Relaxed structures from a DFT study of Cl on O's site in amorphous In-Ga oxide (In:Ga = 1:5)

They can include metastable forms and reference structures, such as a clean host or a free molecule. Learned potentials proposed many of the starting structures, and made any amorphous part.

A periodic cell (ClGa60In12O107, charge -1), relaxed in r2SCAN:
180
Lattice="12.9808 0 0 0 12.9808 0 0 0 12.9808" pbc="T T T"
Ga 0.981 10.426 0.143
O 12.744 11.828 0.127
Ga 0.694 7.294 0.622
O 10.616 8.414 0.614
O 8.455 0.676 0.706
O 4.458 2.231 0.827
O 2.518 7.357 0.794
O 2.053 3.798 0.924
O 0.498 1.728 1.019
O 7.582 3.705 0.988
O 12.32 4.253 0.998
O 9.188 10.85 1.019
Ga 5.692 6.1 1.096
Ga 12.709 0.129 1.451
O 5.136 7.803 1.525
Ga 4.921 0.488 1.65
O 10.954 0.669 1.646
In 10.717 2.913 1.612
Ga 7.614 1.983 1.657
Ga 3.746 3.673 1.677
In 10.778 6.542 1.663
Ga 5.792 9.57 1.676
O 5.944 11.706 1.717
Ga 9.502 12.534 1.743
Ga 10.129 9.56 1.93
O 1.495 10.358 1.868
O 7.322 6.162 1.984
Ga 0.601 3.402 2.243
O 12.809 6.939 2.177
O 4.492 5.274 2.268
Ga 3.438 8.04 2.26
O 4.063 9.829 2.416
O 10.072 4.844 2.538
O 6.28 1.282 2.7
O 3.451 12.92 2.678
Ga 8.089 4.611 2.828
O 11.104 10.719 2.948
Ga 2.876 11.146 2.901
O 8.87 2.614 2.951
O 9.79 8.037 3.048
O 7.083 9.571 3.029
O 0.37 12.58 3.06
O 11.947 2.847 3.308
Ga 6.952 11.487 3.267
O 8.638 12.198 3.366
O 3.576 3.144 3.454
O 0.904 4.856 3.619
In 7.628 7.569 3.591
O 1.337 2.195 3.731
O 6.419 3.943 3.725
In 0.105 10.533 3.727
O 2.565 7.54 3.777
Ga 2.962 1.304 3.939
Ga 0.804 6.919 3.866
Ga 5.093 5.221 4.048
In 11.43 4.576 4.341
O 8.323 5.72 4.317
O 12.71 8.501 4.29
In 12.641 1.021 4.445
Ga 6.179 2.265 4.409
O 5.714 6.921 4.491
O 2.105 10.537 4.472
Ga 2.293 4.008 4.612
Ga 10.939 8.131 4.612
Ga 9.326 2.027 4.684
O 10.58 0.745 4.759
In 10.187 11.614 4.78
O 6.044 11.884 4.822
O 4.645 1.44 4.975
O 3.66 5.236 5.235
O 10.962 6.408 5.245
O 2.679 0.015 5.321
O 7.668 1.588 5.307
O 10.095 9.506 5.413
O 12.226 11.691 5.374
O 9.853 3.651 5.47
O 1.08 6.433 5.712
O 7.958 7.859 5.84
Ga 4.58 12.749 5.867
In 3.046 7.227 6.006
O 2.363 2.954 6.181
In 8.969 5.845 6.219
O 12.358 4.039 6.252
Ga 6.227 7.246 6.261
Ga 2.389 10.635 6.305
O 0.214 1.175 6.449
O 8.872 11.467 6.416
Ga 7.092 11.78 6.371
O 5.882 3.122 6.479
Ga 8.642 9.459 6.596
Ga 4.101 2.688 6.801
O 1.838 8.914 6.792
O 4.128 11.105 6.79
O 4.802 8.182 6.89
Ga 1.943 0.569 6.98
Ga 0.083 5.608 6.984
O 6.848 10.056 7.013
O 6.916 5.75 7.111
O 6.275 0.236 7.173
Ga 7.364 1.837 7.179
Ga 10.586 3.434 7.222
Ga 12.485 11.829 7.174
O 9.348 1.975 7.415
Ga 0.529 2.805 7.442
O 1.355 11.8 7.397
O 3.851 0.884 7.456
O 12.196 10.015 7.738
O 10.079 5.133 7.844
Ga 0.289 8.542 7.769
O 12.235 6.951 7.917
Ga 6.039 4.423 8.047
Ga 5.238 9.779 7.971
O 4.193 3.947 8.246
O 1.055 4.502 8.179
O 2.881 6.616 8.158
O 9.397 8.786 8.165
O 11.048 12.408 8.289
O 11.851 2.673 8.384
O 1.63 1.686 8.543
O 7.1 2.996 8.681
Ga 9.891 0.837 8.764
Ga 2.715 4.902 8.819
In 10.537 10.417 8.931
Ga 4.584 12.886 8.853
O 5.631 11.372 9.062
O 8.052 0.523 9.212
O 3.694 9.568 9.16
Ga 10.892 6.272 9.252
Ga 2.848 7.955 9.377
O 1.065 8.46 9.485
O 6.441 8.702 9.521
Ga 8.276 8.518 9.641
O 8.641 10.734 9.744
Ga 7.249 11.938 9.718
O 2.964 12.446 9.743
O 6.153 5.34 9.801
O 9.003 6.668 9.813
Ga 1.696 0.786 10.131
O 5.33 0.826 10.235
Ga 6.76 1.98 10.168
Ga 11.733 2.968 10.2
O 10.365 1.731 10.323
O 11.443 4.838 10.347
O 11.515 7.768 10.423
Ga 3.053 10.774 10.476
O 3.055 4.944 10.641
Ga 7.891 5.417 10.578
O 0.016 0.494 10.688
O 11.738 10.485 10.672
Ga 12.945 9.044 10.833
Ga 4.873 4.705 10.999
O 3.555 7.604 11.066
O 5.453 3.035 11.277
In 5.364 8.722 11.304
O 1.475 10.484 11.341
O 9.024 8.811 11.356
Ga 12.004 12.174 11.409
O 2.575 1.723 11.53
O 0.09 3.288 11.458
O 7.86 2.063 11.587
O 7.192 11.991 11.575
O 4.35 10.508 11.719
O 10.2 12.479 11.805
Ga 4.427 1.621 11.929
Ga 10.393 7.713 11.886
Ga 9.454 1.193 11.974
In 8.853 10.781 11.968
Ga 12.301 4.93 12.152
O 0.874 6.08 12.206
Ga 2.822 6.228 12.157
Cl 7.04 6.969 12.214
Ga 8.383 3.754 12.256
Ga 1.342 2.585 12.617
O 10.774 6.034 12.612
Ga 5.731 11.496 12.562
O 10.034 2.893 12.666
O 4.53 5.459 12.682
O 0.144 8.802 12.698
O 4.721 0.015 12.836
O 6.438 9.751 12.926

A periodic cell (ClGa60In12O107, charge -1), relaxed in HSE06:
180
Lattice="12.9808 0 0 0 12.9808 0 0 0 12.9808" pbc="T T T"
Ga 0.973 10.43 0.139
O 12.743 11.833 0.123
Ga 0.701 7.292 0.615
O 10.634 8.409 0.624
O 8.452 0.678 0.703
O 4.452 2.216 0.833
O 2.521 7.372 0.786
O 2.053 3.768 0.935
O 0.488 1.715 1.019
O 7.59 3.701 0.996
O 12.331 4.231 0.994
O 9.208 10.849 1.004
Ga 5.687 6.103 1.103
Ga 12.694 0.125 1.454
O 10.943 0.669 1.643
In 10.728 2.917 1.615
O 5.13 7.787 1.581
Ga 4.924 0.478 1.661
Ga 7.625 1.985 1.662
Ga 3.74 3.649 1.687
In 10.789 6.544 1.666
Ga 5.771 9.558 1.702
O 5.938 11.699 1.738
Ga 9.493 12.533 1.737
Ga 10.131 9.558 1.926
O 1.481 10.388 1.863
O 7.317 6.157 1.99
O 12.818 6.918 2.165
Ga 0.607 3.398 2.254
O 4.505 5.241 2.259
Ga 3.424 8.043 2.264
O 4.038 9.83 2.41
O 10.081 4.851 2.533
O 6.283 1.292 2.692
O 3.449 12.921 2.687
Ga 8.092 4.612 2.827
O 8.882 2.618 2.95
Ga 2.861 11.152 2.897
O 9.781 8.036 3.038
O 7.07 9.557 3.041
O 11.097 10.703 2.958
O 0.33 12.581 3.071
O 11.943 2.861 3.316
Ga 6.95 11.47 3.276
O 8.638 12.174 3.356
O 3.571 3.136 3.462
O 0.92 4.852 3.622
In 7.628 7.557 3.59
O 1.332 2.181 3.718
O 6.426 3.943 3.736
In 0.091 10.537 3.731
O 2.554 7.546 3.778
Ga 2.959 1.307 3.949
Ga 0.8 6.915 3.862
Ga 5.099 5.221 4.039
O 8.337 5.718 4.316
O 12.697 8.498 4.258
In 12.632 1.035 4.44
Ga 6.184 2.261 4.403
In 11.407 4.573 4.351
O 5.736 6.907 4.492
O 2.083 10.557 4.466
Ga 2.308 4.021 4.612
Ga 10.932 8.131 4.599
O 10.579 0.737 4.748
Ga 9.331 2.022 4.679
In 10.182 11.606 4.776
O 6.048 11.882 4.827
O 4.655 1.439 4.974
O 3.661 5.258 5.217
O 10.953 6.408 5.23
O 2.693 0.022 5.33
O 7.674 1.601 5.302
O 10.088 9.494 5.411
O 12.205 11.673 5.384
O 9.858 3.636 5.476
O 1.075 6.444 5.709
O 7.956 7.85 5.849
Ga 4.587 12.755 5.87
In 3.033 7.232 6.003
O 2.385 2.955 6.164
In 8.961 5.852 6.218
O 12.35 4.054 6.255
Ga 6.225 7.24 6.26
Ga 2.375 10.642 6.294
O 0.225 1.203 6.426
O 8.864 11.449 6.397
Ga 7.09 11.773 6.373
O 5.887 3.118 6.484
Ga 8.64 9.452 6.598
Ga 4.11 2.683 6.8
O 1.825 8.921 6.783
O 4.12 11.1 6.765
O 4.795 8.178 6.872
Ga 1.938 0.576 6.971
Ga 0.088 5.61 6.98
O 6.841 10.051 7.008
O 6.913 5.746 7.112
O 6.289 0.238 7.162
Ga 7.359 1.843 7.17
Ga 10.576 3.442 7.23
Ga 12.472 11.806 7.175
O 9.341 1.98 7.434
Ga 0.524 2.812 7.436
O 1.34 11.81 7.376
O 3.859 0.883 7.461
O 10.071 5.146 7.835
Ga 0.29 8.541 7.776
O 12.193 10.008 7.756
O 12.245 6.946 7.924
Ga 5.208 9.802 7.928
Ga 6.046 4.417 8.05
O 4.199 3.959 8.23
O 1.077 4.502 8.156
O 2.878 6.629 8.152
O 9.389 8.807 8.178
O 11.037 12.404 8.286
O 11.853 2.698 8.384
O 1.625 1.683 8.53
O 7.084 2.978 8.684
Ga 9.878 0.834 8.774
Ga 2.728 4.913 8.808
In 10.537 10.422 8.937
Ga 4.582 12.894 8.866
O 5.634 11.383 9.031
O 3.686 9.578 9.137
O 8.051 0.511 9.237
Ga 10.896 6.273 9.258
Ga 2.852 7.965 9.369
O 1.07 8.466 9.485
O 6.46 8.703 9.549
Ga 8.285 8.521 9.661
Ga 7.244 11.925 9.726
O 2.959 12.449 9.736
O 6.167 5.324 9.812
O 9.014 6.673 9.828
O 8.656 10.746 9.755
Ga 1.698 0.793 10.124
O 5.333 0.817 10.25
Ga 6.757 1.973 10.176
Ga 11.731 2.979 10.198
O 10.375 1.732 10.323
O 11.449 4.844 10.351
O 11.522 7.772 10.428
Ga 3.048 10.776 10.462
O 3.075 4.967 10.625
Ga 7.894 5.433 10.594
O 0.028 0.481 10.681
O 11.745 10.492 10.667
Ga 12.95 9.051 10.831
Ga 4.881 4.7 11.004
O 3.561 7.625 11.055
O 5.436 3.024 11.28
In 5.369 8.729 11.299
O 1.482 10.482 11.345
O 9.043 8.823 11.369
Ga 12.009 12.178 11.408
O 2.568 1.718 11.535
O 0.087 3.284 11.459
O 7.869 2.074 11.581
O 7.185 11.943 11.58
O 4.361 10.517 11.677
O 10.207 12.492 11.804
Ga 4.419 1.611 11.943
Ga 10.411 7.72 11.895
Ga 9.459 1.204 11.975
In 8.88 10.797 11.957
Ga 2.836 6.248 12.143
Ga 12.316 4.929 12.159
O 0.893 6.072 12.213
Cl 7.043 6.983 12.227
Ga 8.386 3.755 12.269
Ga 1.329 2.572 12.624
O 10.804 6.045 12.621
Ga 5.72 11.481 12.572
O 10.029 2.891 12.681
O 4.539 5.485 12.669
O 0.155 8.801 12.692
O 4.731 0.008 12.849
O 6.379 9.732 12.951

A periodic cell (Ga60In12O108), relaxed in r2SCAN:
180
Lattice="12.9808 0 0 0 12.9808 0 0 0 12.9808" pbc="T T T"
O 4.193 5.069 0.061
Ga 1.11 10.541 0.056
O 12.714 11.818 0.135
O 10.661 8.061 0.407
O 5.424 7.947 0.537
O 8.406 0.676 0.621
Ga 0.693 7.387 0.63
O 11.981 4.67 0.681
Ga 5.981 6.199 0.837
O 2.514 7.258 0.838
O 9.434 10.742 0.934
O 0.141 1.819 1.047
O 1.815 3.782 1.008
O 4.181 2.272 1.149
O 7.663 3.688 1.064
Ga 12.622 0.073 1.478
In 10.767 6.262 1.471
Ga 5.965 9.528 1.461
Ga 3.62 4.005 1.57
Ga 9.458 12.456 1.634
Ga 7.687 1.952 1.736
In 10.831 2.82 1.66
Ga 10.327 9.342 1.746
O 5.95 11.634 1.721
Ga 4.995 0.428 1.799
O 10.889 0.578 1.783
O 1.587 10.297 1.789
O 7.507 6.246 1.866
O 12.771 7.034 2.153
O 4.709 6.114 2.292
Ga 3.616 7.635 2.288
O 4.264 9.425 2.346
Ga 0.783 3.264 2.51
O 10.122 4.711 2.619
O 3.505 12.606 2.627
O 6.333 1.279 2.745
Ga 8.081 4.612 2.802
Ga 3.075 10.765 2.797
O 9.885 7.93 2.949
O 7.157 9.484 2.889
O 11.234 10.491 2.879
O 8.937 2.509 3.005
O 0.402 12.557 3.042
O 12.076 2.815 3.344
Ga 6.981 11.356 3.255
O 8.658 12.089 3.278
O 3.509 4.082 3.405
O 1.522 2.008 3.649
O 6.321 4.005 3.553
In 7.724 7.541 3.568
In 0.208 10.46 3.64
O 0.759 4.872 3.652
Ga 0.791 6.952 3.812
O 2.56 7.466 3.796
Ga 2.859 0.871 3.881
Ga 5.026 5.339 4.014
O 8.301 5.667 4.305
In 11.497 4.596 4.365
O 12.785 8.458 4.388
O 2.207 10.374 4.391
In 12.629 0.928 4.478
Ga 6.09 2.415 4.496
O 5.817 7.018 4.496
Ga 10.982 8.09 4.519
O 4.524 1.357 4.666
In 10.228 11.517 4.663
O 10.56 0.682 4.813
Ga 9.322 2.016 4.773
Ga 2.297 4.567 4.828
O 6.04 11.725 4.792
O 10.958 6.411 5.269
O 12.287 11.646 5.31
O 7.615 1.714 5.423
O 10.157 9.457 5.362
O 2.651 12.787 5.389
O 9.915 3.677 5.463
O 3.823 5.506 5.5
O 1.215 6.221 5.716
O 8.025 7.834 5.845
Ga 4.634 12.783 5.788
O 2.201 3.192 6.12
O 5.526 3.305 6.149
In 3.031 7.36 6.123
In 8.986 5.816 6.19
Ga 2.373 10.687 6.21
O 12.378 4.083 6.342
Ga 6.249 7.284 6.258
O 8.84 11.352 6.289
O 0.305 1.207 6.421
Ga 7.051 11.601 6.37
Ga 8.726 9.399 6.571
O 4.114 11.111 6.739
Ga 3.877 2.814 6.754
O 1.783 8.972 6.821
O 6.178 0.114 7.039
O 4.819 8.206 6.962
Ga 1.935 0.498 7.062
Ga 0.165 5.621 7.1
O 6.933 5.778 7.134
Ga 12.51 11.688 7.119
Ga 10.682 3.492 7.217
O 6.862 9.935 7.153
O 3.834 0.972 7.33
Ga 7.624 1.506 7.317
O 9.536 2.004 7.338
O 1.352 11.736 7.438
Ga 0.6 2.838 7.45
O 12.102 9.959 7.727
Ga 5.965 4.338 7.788
O 10.069 5.149 7.879
Ga 0.282 8.574 7.873
Ga 5.069 9.892 7.856
O 12.278 6.949 8.01
O 4.116 3.944 8.218
O 9.417 8.79 8.213
O 11.179 12.386 8.245
O 1.085 4.51 8.319
O 2.752 6.74 8.298
O 11.906 2.644 8.414
O 6.973 2.864 8.411
Ga 10.131 0.866 8.646
O 1.646 1.659 8.575
Ga 4.726 0.021 8.705
O 8.326 0.265 8.651
Ga 2.766 4.989 8.904
In 10.467 10.521 8.923
O 5.617 11.345 9.05
O 3.692 9.605 9.235
Ga 10.822 6.188 9.275
Ga 2.752 8.054 9.561
O 0.945 8.577 9.642
O 6.043 4.985 9.651
Ga 8.266 8.752 9.671
O 8.488 10.707 9.734
Ga 7.197 12.184 9.67
O 3.168 12.633 9.734
O 5.916 0.749 9.878
O 8.938 6.651 10
O 6.557 8.04 9.957
Ga 1.705 0.746 10.182
Ga 6.623 2.403 10.179
Ga 11.752 2.874 10.23
O 10.33 1.706 10.282
Ga 7.167 6.251 10.293
O 11.395 4.775 10.42
Ga 3.25 10.951 10.496
O 11.342 7.472 10.644
O 12.957 0.505 10.672
O 3.168 5.021 10.712
O 11.647 10.432 10.69
Ga 12.606 8.825 10.923
Ga 4.962 4.72 11.248
O 3.544 7.647 11.187
O 5.178 2.902 11.275
O 8.001 2.656 11.36
O 0.195 3.267 11.377
O 8.869 8.817 11.426
O 1.689 10.96 11.394
Ga 11.977 12.16 11.419
O 7.372 12.303 11.521
In 5.358 8.729 11.571
O 2.462 1.605 11.736
Ga 9.831 7.326 11.799
O 4.542 10.648 11.756
O 10.171 12.529 11.771
Ga 9.334 1.262 11.903
Ga 12.507 4.937 11.943
O 6.461 5.754 11.998
In 8.808 10.814 11.96
O 0.866 6.223 12.111
Ga 2.806 6.221 12.206
Ga 4.214 1.778 12.336
Ga 8.699 4.023 12.523
Ga 5.92 11.698 12.502
O 9.459 5.702 12.633
O 0.272 8.908 12.647
Ga 1.191 2.518 12.714
O 10.115 2.776 12.733
O 6.777 10.025 12.795
O 4.963 0.222 12.914
